Relaxed point defects in Sc2S3 (Fddd)

Each is one defect in a periodic cell, named by the atoms that it adds and removes. Nearby atoms may have rearranged, and its site needn't be the most stable one. Unless it was free, the lattice is the bulk crystal's, which may come from another functional.

Mg in place of one Sc atom (MgS36Sc23, charge +1), relaxed in r2SCAN:
60
Lattice="0 -10.4178 0 0 -5.2089 11.0604 -11.1209 -5.2089 0" pbc="T T T"
Mg -10.192 -14.318 0.463
S -10.126 -11.718 0.924
Sc -6.451 -9.13 0.914
S -10.259 -6.506 0.92
Sc -2.813 -3.89 0.915
S -6.581 -11.709 1.025
S -2.683 -11.728 1.031
S -6.451 -6.558 0.992
S -2.812 -6.46 0.989
S -9.112 -14.319 2.725
Sc -4.635 -11.715 2.728
S -0.153 -9.12 2.726
Sc -8.416 -6.607 2.679
Sc -0.853 -6.41 2.68
Sc -0.849 -11.827 2.817
Sc -8.41 -11.609 2.813
S -8.284 -9.11 2.763
S -4.674 -9.111 2.767
Sc -4.63 -6.506 2.808
S -4.591 -3.902 2.765
S -0.98 -3.909 2.764
S -2.807 -11.765 4.531
S -6.46 -11.676 4.535
S -6.592 -6.525 4.497
S -2.674 -6.499 4.5
S -10.125 -16.903 4.624
S -10.259 -11.746 4.621
Sc -6.457 -9.104 4.617
Sc -2.809 -3.919 4.616
Sc -10.192 -14.321 5.019
Sc -4.631 -11.715 6.442
Sc -8.301 -16.943 6.466
S -4.584 -14.275 6.486
S -4.679 -9.154 6.486
S -8.257 -9.068 6.473
Sc -0.962 -6.492 6.465
S -1.005 -3.948 6.471
S -8.355 -14.352 6.593
S -0.909 -9.082 6.595
Sc -10.193 -9.114 8.174
S -10.11 -16.921 8.299
S -6.514 -16.93 8.296
Sc -6.437 -14.34 8.287
Sc -2.783 -14.317 8.32
S -10.275 -11.72 8.3
S -6.403 -11.73 8.29
S -2.86 -11.706 8.292
Sc -6.48 -9.118 8.32
Sc -2.831 -9.097 8.289
S -2.747 -6.506 8.295
Sc -10.191 -14.32 8.484
S -0.908 -14.351 9.992
S -8.355 -9.083 9.992
Sc -8.322 -16.947 10.143
S -8.239 -14.372 10.106
S -4.666 -14.278 10.112
Sc -4.633 -11.717 10.142
S -4.599 -9.155 10.116
S -1.026 -9.065 10.103
Sc -0.942 -6.489 10.147

Mg in place of one Sc atom (MgS36Sc23, charge -1), relaxed in r2SCAN:
60
Lattice="0 -10.4178 0 0 -5.2089 11.0604 -11.1209 -5.2089 0" pbc="T T T"
Sc -10.193 -14.322 0.915
Sc -6.509 -9.121 0.887
Sc -2.753 -3.9 0.886
S -10.134 -11.764 0.982
S -2.713 -11.758 0.981
S -6.554 -11.682 0.977
S -6.424 -6.556 0.976
S -10.253 -6.464 0.978
S -2.842 -6.466 0.974
Sc -4.637 -11.72 2.697
Sc -8.341 -6.511 2.71
Sc -0.928 -6.512 2.711
S -4.558 -3.905 2.75
S -8.411 -14.327 2.767
Sc -8.338 -11.728 2.817
Sc -0.925 -11.712 2.818
S -8.275 -9.12 2.764
S -4.706 -9.116 2.753
S -0.856 -9.113 2.765
Sc -4.632 -6.511 2.816
S -0.991 -3.903 2.767
S -10.132 -16.889 4.548
S -10.255 -11.768 4.547
S -2.846 -11.768 4.544
S -6.423 -11.679 4.547
S -6.55 -6.567 4.543
S -2.717 -6.463 4.544
Sc -10.194 -14.327 4.647
Sc -6.483 -9.119 4.61
Sc -2.783 -3.91 4.612
Sc -4.632 -11.716 6.449
Sc -8.354 -16.916 6.47
S -8.392 -14.378 6.496
S -4.572 -14.271 6.511
S -4.693 -9.162 6.508
S -8.266 -9.066 6.503
S -0.874 -9.054 6.499
Sc -0.906 -6.518 6.471
S -0.997 -3.95 6.501
Sc -6.529 -14.327 8.235
Sc -10.195 -9.116 8.243
Sc -2.741 -9.118 8.236
S -10.133 -16.959 8.289
S -6.545 -16.935 8.297
Mg -10.193 -14.333 8.326
Sc -2.776 -14.331 8.346
S -10.255 -11.69 8.29
S -6.422 -11.721 8.289
S -2.844 -11.726 8.291
Sc -6.484 -9.115 8.347
S -2.72 -6.512 8.293
Sc -8.367 -16.916 10.113
S -8.277 -14.378 10.085
S -0.873 -14.374 10.093
S -4.697 -14.275 10.068
Sc -4.634 -11.719 10.134
S -4.568 -9.163 10.074
S -8.393 -9.07 10.088
S -0.991 -9.065 10.081
Sc -0.901 -6.528 10.112
